Relaxed structures from a DFT study of O2 on Se's site in free-standing monolayer GaSe

They can include metastable forms and reference structures, such as a clean host or a free molecule. Learned potentials proposed many of the starting structures, and made any amorphous part.

A slab (Ga72O2Se71, charge -2), relaxed in r2SCAN+rVV10:
145
Lattice="22.5035 0 0 -11.2517 19.4886 0 0 0 21" pbc="T T F"
Se 18.633 2.091 7.88
Se -1.869 5.557 7.877
Se 0.011 2.157 8.048
Se 1.866 5.468 8.088
Se 9.322 18.385 8.076
Se 3.736 2.148 8.209
Se 7.484 2.159 8.233
Se 11.237 2.159 8.198
Se 14.985 2.167 8.18
Se 5.612 5.39 8.221
Se 9.364 5.408 8.212
Se 13.118 5.415 8.175
Se 16.897 5.403 8.208
Se -3.759 8.677 8.18
Se 0.003 8.676 8.196
Se 3.761 8.653 8.205
Se 7.497 8.656 8.217
Se 11.244 8.665 8.206
Se 14.997 8.669 8.174
Se -5.627 11.926 8.196
Se -1.873 11.926 8.186
Se 1.883 11.913 8.19
Se 5.634 11.905 8.22
Se 9.379 11.915 8.215
Se 13.126 11.923 8.209
Se -7.502 15.176 8.23
Se -3.752 15.168 8.218
Se 0.002 15.158 8.208
Se 3.752 15.151 8.189
Se 7.514 15.153 8.204
Se 11.266 15.181 8.22
Se -9.37 18.427 8.206
Se -1.884 18.404 8.219
Se 1.863 18.398 8.186
Se 5.616 18.398 8.196
Se -5.649 18.42 8.263
Ga 20.552 3.295 8.804
Ga 14.996 0.001 9.334
Ga 18.783 0.054 9.278
Ga 13.124 3.246 9.339
Ga 16.96 3.188 9.295
Ga -0.036 6.446 9.282
Ga -3.656 6.456 9.295
Ga 3.698 6.463 9.35
Ga 15.006 6.494 9.326
Ga -5.625 9.749 9.338
Ga 1.882 9.741 9.348
Ga -1.879 9.751 9.333
Ga 5.633 16.237 9.346
Ga 9.38 16.306 9.345
Ga 3.695 0.03 9.447
Ga 22.431 0.007 9.375
Ga 5.575 3.219 9.401
Ga 9.362 3.236 9.373
Ga 1.829 3.299 9.372
Ga 7.476 6.48 9.371
Ga 11.248 6.491 9.352
Ga 5.615 9.735 9.376
Ga 9.369 9.749 9.369
Ga 13.13 9.75 9.351
Ga -7.497 13.011 9.369
Ga -3.746 12.997 9.36
Ga 0.006 12.986 9.354
Ga 3.751 12.993 9.36
Ga 7.505 13.006 9.375
Ga 11.253 13.021 9.368
Ga -1.874 16.241 9.374
Ga 1.885 16.24 9.355
Ga -9.375 16.298 9.398
Ga -5.628 16.255 9.395
Ga -3.764 19.484 9.396
Ga -0.001 19.483 9.361
O 20.012 3.614 10.472
Ga 18.852 0.083 11.745
Ga 16.97 3.191 11.734
Ga -3.653 6.448 11.735
Ga -0.026 6.375 11.749
Ga 15.008 6.493 11.75
Ga 15.028 0.004 11.761
Ga 0.262 0.54 11.758
Ga 1.539 2.756 11.755
Ga 5.568 3.196 11.837
Ga 9.375 3.229 11.803
Ga 13.138 3.242 11.767
Ga 3.636 6.353 11.784
Ga 7.466 6.475 11.801
Ga 11.249 6.489 11.785
Ga -5.615 9.739 11.765
Ga -1.865 9.723 11.76
Ga 1.883 9.717 11.773
Ga 5.602 9.712 11.807
Ga 9.367 9.75 11.8
Ga 13.132 9.751 11.783
Ga -7.483 13.002 11.8
Ga -3.733 12.978 11.793
Ga 0.016 12.974 11.787
Ga 3.758 12.99 11.793
Ga 7.519 13.031 11.806
Ga 11.252 13.032 11.798
Ga -5.613 16.238 11.825
Ga -1.859 16.232 11.806
Ga 1.901 16.238 11.788
Ga -9.358 16.314 11.834
Ga 5.656 16.25 11.771
Ga 9.447 16.416 11.78
Ga -3.741 19.478 11.826
Ga 0.023 19.481 11.794
Ga 3.729 0.009 11.894
Ga 20.576 3.284 12.148
O -0.364 2.381 12.357
Se 16.909 5.397 12.83
Se 11.275 2.163 12.945
Se 15.022 2.176 12.894
Se 1.774 5.191 12.859
Se 5.591 5.397 12.947
Se 9.373 5.41 12.945
Se 13.138 5.412 12.928
Se -3.75 8.642 12.894
Se 0.009 8.605 12.871
Se 3.72 8.586 12.925
Se 11.254 8.661 12.939
Se 15.01 8.654 12.926
Se -5.611 11.891 12.943
Se -1.855 11.885 12.94
Se 1.888 11.889 12.943
Se 5.633 11.907 12.946
Se 13.129 11.915 12.943
Se 0.028 15.143 12.944
Se 3.778 15.16 12.944
Se 7.555 15.224 12.921
Se 11.249 15.195 12.941
Se 1.909 18.403 12.942
Se 5.684 18.429 12.868
Se 9.523 18.607 12.861
Se 3.753 2.157 13.028
Se 7.52 2.159 12.969
Se 7.497 8.651 12.957
Se 9.384 11.919 12.956
Se -7.485 15.142 12.968
Se -3.723 15.134 12.963
Se -9.364 18.399 13.032
Se -5.585 18.382 12.989
Se -1.84 18.395 12.964
Se 18.664 2.115 13.117
Se -1.877 5.521 13.123

A slab (Ga72O2Se71, charge -2), relaxed in HSE06:
145
Lattice="22.6561 0 0 -11.328 19.6207 0 0 0 21" pbc="T T F"
Se 18.719 2.076 7.835
Se -1.872 5.668 7.843
Se -0.09 2.163 8.117
Se 15.085 8.725 8.145
Se -3.793 8.766 8.15
Se 11.306 2.18 8.205
Se 15.081 2.183 8.17
Se 9.397 5.437 8.231
Se 13.191 5.445 8.169
Se 17.007 5.443 8.186
Se 0.002 8.737 8.227
Se 7.518 8.692 8.239
Se 11.297 8.71 8.197
Se -5.673 12.024 8.152
Se -1.882 12.024 8.172
Se 1.897 11.994 8.206
Se 5.653 11.963 8.237
Se 9.421 11.974 8.212
Se 13.2 11.992 8.181
Se 7.557 15.246 8.213
Se -7.555 15.285 8.185
Se -3.776 15.288 8.191
Se 0.011 15.273 8.2
Se 3.787 15.259 8.205
Se 11.323 15.261 8.206
Se -1.896 18.544 8.218
Se 1.889 18.53 8.189
Se 5.676 18.521 8.21
Se 9.466 18.52 8.226
Se -5.687 18.562 8.249
Se 7.505 2.179 8.251
Se 1.829 5.409 8.29
Se 5.611 5.41 8.284
Se 3.753 8.672 8.259
Se -9.443 18.561 8.253
Se 3.687 2.198 8.365
Ga 20.566 3.396 8.733
Ga 15.109 0.015 9.332
Ga 18.909 0.071 9.3
Ga 17.074 3.219 9.283
Ga 13.216 3.264 9.335
Ga -3.696 6.517 9.274
Ga 11.308 6.522 9.346
Ga 15.1 6.537 9.298
Ga -5.678 9.832 9.291
Ga -1.909 9.834 9.32
Ga 13.205 9.803 9.321
Ga -7.559 13.101 9.318
Ga -3.781 13.099 9.32
Ga 0.004 13.089 9.345
Ga 11.317 13.082 9.347
Ga -0.018 0.045 9.439
Ga 7.538 0.004 9.402
Ga 11.333 0.002 9.355
Ga 9.411 3.249 9.38
Ga -0.084 6.517 9.371
Ga 3.706 6.482 9.442
Ga 7.499 6.507 9.404
Ga 1.881 9.814 9.379
Ga 5.63 9.776 9.398
Ga 9.412 9.792 9.365
Ga 3.773 13.084 9.369
Ga 7.542 13.073 9.373
Ga -9.443 16.372 9.362
Ga -5.671 16.374 9.36
Ga -1.884 16.362 9.352
Ga 1.901 16.361 9.351
Ga 5.677 16.352 9.361
Ga 9.442 16.354 9.376
Ga 3.752 0.007 9.494
Ga 5.619 3.24 9.496
Ga 1.725 3.236 9.554
O 19.898 3.837 10.341
Ga 17.188 3.228 11.74
Ga 15.102 6.535 11.746
Ga -3.733 6.587 11.733
Ga -5.685 9.843 11.742
Ga 11.365 0.001 11.812
Ga 15.153 0.028 11.785
Ga 18.992 0.131 11.784
Ga 0.701 3.145 11.81
Ga 9.45 3.239 11.835
Ga 13.273 3.265 11.789
Ga 11.313 6.52 11.803
Ga -1.909 9.847 11.773
Ga 1.886 9.819 11.829
Ga 9.412 9.79 11.82
Ga 13.209 9.799 11.777
Ga -7.547 13.082 11.772
Ga -3.774 13.093 11.777
Ga 0.012 13.09 11.803
Ga 3.783 13.097 11.825
Ga 7.547 13.082 11.83
Ga 11.32 13.079 11.802
Ga -9.402 16.333 11.815
Ga -5.647 16.361 11.816
Ga -1.867 16.355 11.808
Ga 1.919 16.368 11.808
Ga 5.704 16.382 11.812
Ga 9.474 16.396 11.83
Ga 0.193 0.094 11.919
Ga -1.763 3.588 11.85
Ga 3.636 6.389 11.896
Ga 7.485 6.496 11.859
Ga -0.103 6.551 11.874
Ga 5.616 9.76 11.855
Ga -3.762 19.614 11.862
Ga 3.789 0.067 11.959
Ga 5.592 3.163 11.955
O 0.615 1.612 12.775
Se 17.016 5.454 12.82
Se 15.195 2.21 12.904
Se 13.228 5.453 12.932
Se 11.324 8.71 12.943
Se 15.105 8.717 12.907
Se -3.822 8.782 12.893
Se -0.029 8.788 12.942
Se -5.668 12 12.921
Se -1.892 12.019 12.94
Se 13.22 11.978 12.926
Se -3.752 15.251 12.947
Se 5.743 18.587 12.897
Se 9.495 18.583 12.936
Se 7.618 2.157 13.022
Se 11.388 2.182 12.955
Se 19.021 2.231 13.024
Se 1.691 5.319 12.964
Se 5.615 5.416 13.027
Se 9.433 5.437 12.968
Se 3.721 8.66 12.988
Se 7.534 8.701 12.989
Se 1.895 12.014 12.972
Se 5.654 11.976 12.973
Se 9.437 11.976 12.963
Se -7.522 15.219 12.953
Se 11.342 15.241 12.958
Se 0.029 15.27 12.952
Se 3.807 15.287 12.964
Se 7.574 15.271 12.969
Se -9.367 18.41 13.031
Se -5.61 18.486 13.008
Se -1.837 18.52 12.969
Se 1.939 18.546 12.953
Se 3.777 2.16 13.074
Se -2.004 5.707 13.165

A slab (Ga72O2Se71, charge -2), relaxed in HSE06:
145
Lattice="22.6561 0 0 -11.328 19.6207 0 0 0 21" pbc="T T F"
Se 18.755 2.108 7.882
Se -1.888 5.597 7.878
Se -0.001 2.179 8.017
Se 1.873 5.507 8.079
Se 9.38 18.513 8.069
Se 3.759 2.165 8.187
Se 7.533 2.175 8.216
Se 11.312 2.176 8.185
Se 15.085 2.183 8.174
Se 5.646 5.429 8.207
Se 9.425 5.446 8.198
Se 17.006 5.443 8.202
Se 13.205 5.453 8.169
Se -3.787 8.736 8.173
Se -0.001 8.738 8.183
Se 3.782 8.715 8.193
Se 7.544 8.717 8.203
Se 11.318 8.726 8.193
Se 15.096 8.728 8.168
Se -5.668 12.007 8.183
Se -1.889 12.007 8.175
Se 1.892 11.996 8.178
Se 5.668 11.988 8.206
Se 9.438 11.998 8.201
Se 13.212 12.004 8.196
Se -7.556 15.278 8.214
Se -3.78 15.271 8.202
Se -0.001 15.262 8.194
Se 3.774 15.255 8.177
Se 7.56 15.258 8.192
Se 11.338 15.286 8.206
Se -5.691 18.546 8.246
Se -1.899 18.53 8.202
Se 1.873 18.525 8.176
Se 5.648 18.524 8.183
Se -9.436 18.552 8.187
Ga 20.689 3.318 8.798
Ga 15.094 0.002 9.319
Ga 22.582 0.019 9.35
Ga 18.902 0.051 9.267
Ga 17.067 3.216 9.287
Ga 1.833 3.318 9.349
Ga 13.209 3.268 9.324
Ga -3.69 6.503 9.287
Ga -0.036 6.497 9.269
Ga 3.72 6.509 9.331
Ga 7.522 6.526 9.35
Ga 11.32 6.537 9.335
Ga 15.105 6.54 9.315
Ga -5.665 9.818 9.323
Ga -1.893 9.818 9.318
Ga 1.89 9.809 9.33
Ga 9.429 9.817 9.348
Ga 13.215 9.819 9.334
Ga -7.551 13.1 9.349
Ga -3.775 13.087 9.34
Ga 0.003 13.077 9.335
Ga 3.773 13.083 9.341
Ga 11.326 13.112 9.347
Ga 1.893 16.351 9.335
Ga 5.667 16.35 9.329
Ga 9.44 16.417 9.326
Ga -0.005 19.617 9.341
Ga 3.715 0.034 9.423
Ga 5.61 3.24 9.377
Ga 9.422 3.259 9.35
Ga 5.65 9.804 9.356
Ga 7.551 13.096 9.355
Ga -9.44 16.411 9.375
Ga -5.67 16.367 9.37
Ga -1.89 16.352 9.351
Ga -3.794 19.617 9.371
O 20.17 3.624 10.469
Ga 15.126 0.005 11.771
Ga 18.969 0.078 11.759
Ga 0.26 0.551 11.765
Ga 1.537 2.768 11.762
Ga 5.605 3.218 11.839
Ga 17.078 3.218 11.751
Ga 9.436 3.252 11.805
Ga 13.223 3.266 11.777
Ga -0.026 6.427 11.76
Ga 3.658 6.401 11.79
Ga -3.687 6.495 11.752
Ga 7.512 6.521 11.804
Ga 11.32 6.536 11.792
Ga 15.107 6.539 11.764
Ga -5.657 9.807 11.775
Ga -1.882 9.792 11.77
Ga 1.89 9.785 11.78
Ga 5.635 9.781 11.811
Ga 9.425 9.818 11.804
Ga 13.216 9.819 11.791
Ga -7.537 13.091 11.803
Ga -3.762 13.07 11.798
Ga 0.012 13.065 11.793
Ga 3.779 13.08 11.798
Ga 7.565 13.121 11.81
Ga 11.325 13.122 11.802
Ga -1.876 16.344 11.808
Ga 1.908 16.349 11.793
Ga -9.421 16.422 11.837
Ga -5.655 16.351 11.826
Ga 5.689 16.363 11.78
Ga 9.505 16.523 11.786
Ga -3.773 19.611 11.826
Ga 0.016 19.615 11.799
Ga 3.74 0.017 11.895
Ga 20.715 3.305 12.151
O -0.378 2.405 12.359
Se 17.017 5.437 12.847
Se 11.346 2.178 12.944
Se 15.118 2.191 12.9
Se 1.786 5.237 12.859
Se 5.626 5.435 12.942
Se 9.431 5.448 12.942
Se 13.221 5.451 12.93
Se 3.743 8.649 12.923
Se -3.779 8.705 12.9
Se 0.004 8.671 12.877
Se 11.325 8.722 12.939
Se 15.106 8.716 12.93
Se -5.653 11.976 12.944
Se -1.873 11.971 12.94
Se 1.896 11.973 12.943
Se 5.667 11.99 12.944
Se 13.214 11.999 12.941
Se 0.022 15.249 12.942
Se 3.797 15.264 12.943
Se 7.601 15.326 12.92
Se 11.323 15.298 12.938
Se 1.914 18.529 12.941
Se 5.713 18.553 12.877
Se 9.579 18.726 12.86
Se 3.784 2.174 13.027
Se 7.57 2.174 12.964
Se 7.543 8.712 12.954
Se 9.443 12.001 12.953
Se -7.536 15.243 12.964
Se -3.752 15.241 12.959
Se -9.428 18.516 13.03
Se -5.631 18.511 12.979
Se -1.859 18.521 12.96
Se 18.789 2.131 13.118
Se -1.893 5.559 13.122

A slab (Ga72O2Se71, charge -1, net moment 1 μB), relaxed in HSE06:
145
Lattice="22.6561 0 0 -11.328 19.6207 0 0 0 21" pbc="T T F"
Se 18.759 2.115 7.883
Se 0.048 2.151 7.889
Se -1.893 5.574 7.906
Se 3.77 2.176 8.132
Se 1.868 5.472 8.135
Se -9.442 18.535 8.132
Se 9.406 18.537 8.139
Se 7.536 2.186 8.191
Se 11.317 2.184 8.195
Se 15.094 2.187 8.205
Se 17.001 5.441 8.216
Se 5.655 5.452 8.169
Se 9.432 5.452 8.2
Se 13.211 5.452 8.191
Se -3.789 8.72 8.203
Se -0.006 8.734 8.177
Se 3.77 8.722 8.179
Se 7.544 8.722 8.199
Se 11.321 8.722 8.203
Se 15.098 8.718 8.192
Se -5.676 11.993 8.195
Se -1.901 12.001 8.176
Se 1.879 11.997 8.179
Se 5.657 11.992 8.196
Se 9.432 11.992 8.199
Se 13.207 11.993 8.2
Se -7.568 15.267 8.191
Se -3.787 15.261 8.184
Se -0.012 15.263 8.186
Se 3.762 15.259 8.179
Se 7.545 15.261 8.178
Se 11.319 15.265 8.17
Se -5.666 18.529 8.158
Se -1.897 18.535 8.184
Se 1.868 18.531 8.175
Se 5.645 18.524 8.179
Ga 20.733 3.276 8.737
Ga -0.017 0.062 9.242
Ga 1.825 3.252 9.246
Ga 3.765 0.004 9.295
Ga 7.534 0 9.331
Ga 11.318 0.001 9.34
Ga 18.868 0.067 9.272
Ga 17.067 3.223 9.309
Ga 5.624 3.269 9.325
Ga -3.707 6.496 9.311
Ga -0.055 6.514 9.274
Ga 3.751 6.528 9.317
Ga 7.533 6.535 9.341
Ga 15.104 6.537 9.344
Ga -1.896 9.82 9.329
Ga 1.882 9.813 9.328
Ga 5.649 9.809 9.347
Ga -3.784 13.084 9.34
Ga -0.012 13.081 9.335
Ga 3.763 13.084 9.338
Ga 7.543 13.091 9.347
Ga 11.32 13.096 9.341
Ga 5.655 16.349 9.328
Ga -5.675 16.361 9.33
Ga -1.901 16.355 9.337
Ga 1.878 16.356 9.334
Ga 9.434 16.376 9.316
Ga 13.195 16.382 9.325
Ga 3.759 19.617 9.328
Ga 9.425 3.268 9.351
Ga 13.209 3.272 9.351
Ga 11.325 6.537 9.351
Ga 9.431 9.813 9.352
Ga 13.215 9.811 9.35
Ga 16.984 9.81 9.351
Ga 15.096 13.091 9.35
O 20.46 3.371 10.476
Ga -0.008 0.321 11.708
Ga 1.602 3.111 11.714
Ga 3.746 0.015 11.753
Ga 7.524 0.005 11.787
Ga 11.319 0.002 11.797
Ga 15.1 0.002 11.781
Ga 18.886 0.078 11.752
Ga 17.125 3.213 11.784
Ga 5.573 3.258 11.782
Ga 9.414 3.26 11.808
Ga 13.225 3.265 11.805
Ga -3.67 6.452 11.784
Ga -0.056 6.491 11.753
Ga 3.717 6.486 11.772
Ga 7.523 6.53 11.799
Ga 11.325 6.535 11.808
Ga 15.115 6.53 11.795
Ga -5.658 9.8 11.805
Ga -1.894 9.806 11.782
Ga 1.88 9.802 11.781
Ga 5.638 9.8 11.806
Ga 9.429 9.814 11.808
Ga 13.216 9.811 11.808
Ga -7.56 13.104 11.808
Ga -3.785 13.082 11.797
Ga -0.011 13.077 11.793
Ga 3.765 13.083 11.796
Ga 7.546 13.105 11.805
Ga 11.32 13.108 11.798
Ga -9.478 16.432 11.782
Ga -5.684 16.367 11.787
Ga -1.903 16.356 11.794
Ga 1.882 16.357 11.793
Ga 5.664 16.356 11.78
Ga 9.454 16.425 11.771
Ga -1.702 3.148 12.169
O -0.042 2.199 12.286
Se 1.809 5.337 12.849
Se 9.493 18.657 12.843
Se 3.636 2.187 12.877
Se 7.497 2.183 12.932
Se 15.145 2.185 12.91
Se 5.621 5.437 12.935
Se 9.422 5.449 12.949
Se 17.033 5.422 12.886
Se -3.762 8.678 12.912
Se -0.005 8.69 12.9
Se 3.745 8.685 12.933
Se 7.536 8.715 12.95
Se -1.896 11.986 12.946
Se 1.878 11.983 12.941
Se 5.653 11.995 12.947
Se 9.434 12.004 12.95
Se 13.206 12.003 12.949
Se -7.585 15.303 12.932
Se -3.795 15.268 12.941
Se -0.01 15.263 12.939
Se 3.774 15.267 12.941
Se 7.564 15.302 12.933
Se 11.315 15.302 12.935
Se -5.699 18.547 12.931
Se -1.907 18.538 12.941
Se 1.883 18.535 12.947
Se 5.683 18.545 12.897
Se -9.52 18.647 12.876
Se 11.321 2.179 12.952
Se 13.222 5.447 12.956
Se 11.321 8.722 12.956
Se 15.107 8.711 12.956
Se -5.67 11.993 12.951
Se 18.904 2.12 13.117
Se -1.825 5.446 13.095

A slab (Ga72O2Se71, charge -1, net moment 1 μB), relaxed in HSE06:
145
Lattice="22.6561 0 0 -11.328 19.6207 0 0 0 21" pbc="T T F"
Se 0.06 2.142 7.89
Se 18.777 2.11 7.898
Se -1.882 5.573 7.892
Se 3.782 2.168 8.135
Se 1.877 5.464 8.139
Se -9.429 18.527 8.135
Se 9.42 18.527 8.138
Se 7.549 2.178 8.195
Se 11.33 2.177 8.199
Se 15.107 2.18 8.206
Se 5.667 5.444 8.173
Se 9.444 5.444 8.204
Se 13.224 5.444 8.195
Se 17.014 5.435 8.219
Se -3.777 8.713 8.207
Se 0.006 8.728 8.18
Se 3.782 8.714 8.182
Se 7.557 8.714 8.202
Se 11.334 8.714 8.207
Se 15.11 8.711 8.195
Se -5.663 11.986 8.199
Se -1.888 11.995 8.179
Se 1.892 11.99 8.182
Se 5.669 11.984 8.2
Se 9.445 11.984 8.202
Se 13.22 11.985 8.204
Se -7.555 15.259 8.195
Se -3.774 15.254 8.189
Se 0.001 15.257 8.19
Se 3.775 15.252 8.182
Se 7.558 15.253 8.182
Se 11.332 15.256 8.173
Se -5.653 18.521 8.161
Se -1.884 18.527 8.189
Se 1.882 18.524 8.179
Se 5.658 18.517 8.18
Ga 20.752 3.28 8.736
Ga -0.006 0.053 9.246
Ga 1.836 3.243 9.245
Ga 18.884 0.053 9.274
Ga 17.076 3.218 9.312
Ga 5.636 3.261 9.328
Ga -3.69 6.487 9.312
Ga -0.05 6.505 9.274
Ga 3.762 6.52 9.32
Ga 7.544 6.528 9.345
Ga 15.116 6.53 9.347
Ga -1.883 9.814 9.331
Ga 1.895 9.806 9.331
Ga -3.772 13.076 9.344
Ga 0.001 13.074 9.338
Ga 3.776 13.077 9.342
Ga 11.332 13.088 9.345
Ga -1.888 16.347 9.341
Ga 1.891 16.348 9.338
Ga 5.668 16.342 9.331
Ga -9.449 16.374 9.328
Ga -5.663 16.354 9.335
Ga 9.448 16.368 9.32
Ga -7.551 19.617 9.298
Ga -3.781 19.613 9.335
Ga 0.003 19.614 9.344
Ga 3.773 19.61 9.331
Ga 9.437 3.26 9.355
Ga 13.222 3.265 9.355
Ga 11.337 6.529 9.355
Ga -5.66 9.803 9.355
Ga 5.661 9.8 9.351
Ga 9.444 9.805 9.356
Ga 13.227 9.803 9.355
Ga -7.548 13.083 9.355
Ga 7.556 13.083 9.351
O 20.513 3.435 10.475
Ga 0.004 0.314 11.713
Ga 1.615 3.104 11.712
Ga 3.757 0.007 11.756
Ga 18.902 0.064 11.753
Ga 17.134 3.208 11.785
Ga 5.585 3.251 11.785
Ga 9.426 3.253 11.812
Ga 13.238 3.257 11.809
Ga -3.651 6.442 11.786
Ga -0.05 6.483 11.754
Ga 3.728 6.478 11.774
Ga 7.534 6.522 11.802
Ga 11.338 6.527 11.812
Ga 15.129 6.523 11.798
Ga -5.645 9.793 11.809
Ga -1.882 9.799 11.784
Ga 1.893 9.795 11.783
Ga 5.65 9.792 11.809
Ga 9.442 9.806 11.812
Ga 13.229 9.803 11.812
Ga -7.547 13.096 11.812
Ga -3.772 13.074 11.801
Ga 0.002 13.07 11.796
Ga 3.778 13.076 11.799
Ga 7.558 13.097 11.809
Ga 11.332 13.1 11.802
Ga -1.89 16.349 11.798
Ga 1.895 16.349 11.796
Ga 5.677 16.349 11.783
Ga -9.466 16.424 11.785
Ga -5.672 16.36 11.792
Ga 9.467 16.417 11.775
Ga -3.791 19.618 11.792
Ga 0.005 19.616 11.801
Ga 3.786 19.616 11.784
Ga -1.683 3.151 12.169
O -0.028 2.193 12.287
Se 1.817 5.329 12.847
Se 9.507 18.647 12.849
Se 3.646 2.18 12.879
Se 7.509 2.175 12.936
Se 15.159 2.177 12.914
Se 5.632 5.429 12.939
Se 17.047 5.415 12.888
Se -3.749 8.669 12.913
Se 0.007 8.683 12.9
Se 3.756 8.677 12.935
Se -1.883 11.979 12.949
Se 1.891 11.976 12.944
Se -7.572 15.295 12.936
Se -3.782 15.261 12.945
Se 0.003 15.255 12.942
Se 3.787 15.26 12.944
Se 7.577 15.294 12.935
Se 11.328 15.294 12.939
Se -5.687 18.54 12.936
Se -1.894 18.531 12.945
Se 1.898 18.528 12.949
Se 5.697 18.538 12.901
Se -9.508 18.638 12.879
Se 11.334 2.172 12.955
Se 9.434 5.441 12.953
Se 13.236 5.439 12.96
Se 7.548 8.707 12.954
Se 11.334 8.714 12.96
Se 15.12 8.704 12.96
Se -5.657 11.985 12.955
Se 5.665 11.986 12.95
Se 9.447 11.995 12.954
Se 13.218 11.995 12.953
Se 18.923 2.114 13.104
Se -1.812 5.444 13.11

A slab (Ga72O2Se71, charge -1, net moment 1 μB), relaxed in HSE06:
145
Lattice="22.6561 0 0 -11.328 19.6207 0 0 0 21" pbc="T T F"
Se 0.059 2.149 7.891
Se 18.767 2.113 7.88
Se -1.883 5.57 7.912
Se 3.779 2.174 8.135
Se 1.877 5.471 8.134
Se -9.432 18.532 8.133
Se 9.415 18.536 8.137
Se 7.547 2.184 8.193
Se 11.327 2.182 8.197
Se 15.103 2.185 8.206
Se 13.221 5.45 8.193
Se 17.01 5.438 8.218
Se 5.665 5.45 8.172
Se 9.442 5.45 8.202
Se -3.78 8.718 8.204
Se 0.003 8.732 8.179
Se 3.78 8.719 8.182
Se 7.555 8.72 8.2
Se 11.331 8.72 8.205
Se 15.108 8.716 8.193
Se -5.666 11.991 8.197
Se -1.891 11.999 8.178
Se 1.889 11.996 8.18
Se 5.667 11.99 8.198
Se 9.442 11.991 8.199
Se 13.217 11.991 8.201
Se -7.558 15.265 8.193
Se -3.777 15.26 8.187
Se -0.002 15.262 8.189
Se 3.772 15.258 8.18
Se 7.556 15.26 8.18
Se 11.329 15.263 8.171
Se -5.656 18.527 8.162
Se -1.887 18.533 8.187
Se 1.878 18.529 8.178
Se 5.655 18.523 8.18
Ga 20.742 3.271 8.736
Ga -0.009 0.058 9.243
Ga 1.836 3.252 9.246
Ga 3.773 0.002 9.298
Ga 11.328 -0.001 9.342
Ga 18.879 0.066 9.272
Ga 17.078 3.219 9.31
Ga 5.634 3.267 9.327
Ga -3.7 6.495 9.313
Ga -0.043 6.513 9.275
Ga 3.76 6.525 9.319
Ga 7.543 6.534 9.343
Ga 15.113 6.534 9.346
Ga -1.886 9.818 9.33
Ga 1.892 9.812 9.329
Ga 5.659 9.807 9.348
Ga -3.775 13.082 9.342
Ga -0.002 13.079 9.336
Ga 3.774 13.083 9.34
Ga 7.554 13.09 9.348
Ga 11.329 13.095 9.342
Ga 5.665 16.348 9.329
Ga -9.451 16.38 9.327
Ga -5.666 16.359 9.333
Ga -1.891 16.353 9.34
Ga 1.889 16.354 9.336
Ga 9.444 16.377 9.318
Ga -3.784 19.619 9.334
Ga 3.769 19.616 9.33
Ga 9.434 3.265 9.353
Ga 13.219 3.27 9.354
Ga 11.335 6.535 9.352
Ga -5.662 9.808 9.353
Ga 9.441 9.811 9.353
Ga 13.224 9.809 9.352
Ga -7.55 13.089 9.352
O 20.461 3.354 10.475
Ga 0.004 0.319 11.709
Ga 1.613 3.111 11.712
Ga 3.753 0.014 11.756
Ga 7.535 0.003 11.79
Ga 11.33 0 11.8
Ga 15.111 0.001 11.783
Ga 18.898 0.077 11.753
Ga 17.137 3.209 11.785
Ga 5.583 3.256 11.784
Ga 9.424 3.259 11.81
Ga 13.235 3.263 11.807
Ga -3.661 6.452 11.785
Ga -0.043 6.491 11.754
Ga 3.727 6.483 11.774
Ga 7.533 6.528 11.8
Ga 11.336 6.533 11.81
Ga 15.126 6.528 11.797
Ga -5.648 9.799 11.807
Ga -1.885 9.804 11.783
Ga 1.891 9.801 11.782
Ga 5.649 9.799 11.806
Ga 9.44 9.813 11.809
Ga 13.227 9.81 11.81
Ga -7.55 13.103 11.81
Ga -3.775 13.08 11.799
Ga 0 13.076 11.794
Ga 3.776 13.082 11.797
Ga 7.556 13.104 11.806
Ga 11.33 13.107 11.8
Ga -9.468 16.43 11.784
Ga -5.675 16.366 11.79
Ga -1.893 16.354 11.797
Ga 1.893 16.355 11.795
Ga 5.674 16.356 11.781
Ga 9.464 16.426 11.772
Ga -1.691 3.145 12.167
O -0.03 2.198 12.285
Se 9.504 18.656 12.845
Se 3.645 2.187 12.878
Se 7.507 2.181 12.935
Se 15.156 2.183 12.912
Se 1.818 5.335 12.851
Se 5.631 5.435 12.937
Se 17.043 5.419 12.888
Se -3.752 8.676 12.914
Se 0.005 8.69 12.901
Se 3.755 8.683 12.933
Se -1.886 11.984 12.947
Se 1.889 11.982 12.943
Se 5.663 11.993 12.948
Se -7.575 15.301 12.934
Se -3.785 15.266 12.943
Se 0 15.261 12.941
Se 3.784 15.266 12.943
Se 7.575 15.301 12.933
Se 11.325 15.301 12.936
Se -5.69 18.547 12.934
Se -1.897 18.536 12.944
Se 1.894 18.533 12.948
Se 5.694 18.544 12.899
Se -9.511 18.643 12.879
Se 11.331 2.178 12.954
Se 9.432 5.447 12.951
Se 13.233 5.446 12.958
Se 7.546 8.714 12.951
Se 11.331 8.72 12.957
Se 15.118 8.71 12.957
Se -5.66 11.991 12.953
Se 9.444 12.002 12.951
Se 13.216 12.001 12.951
Se 18.914 2.117 13.12
Se -1.814 5.444 13.091
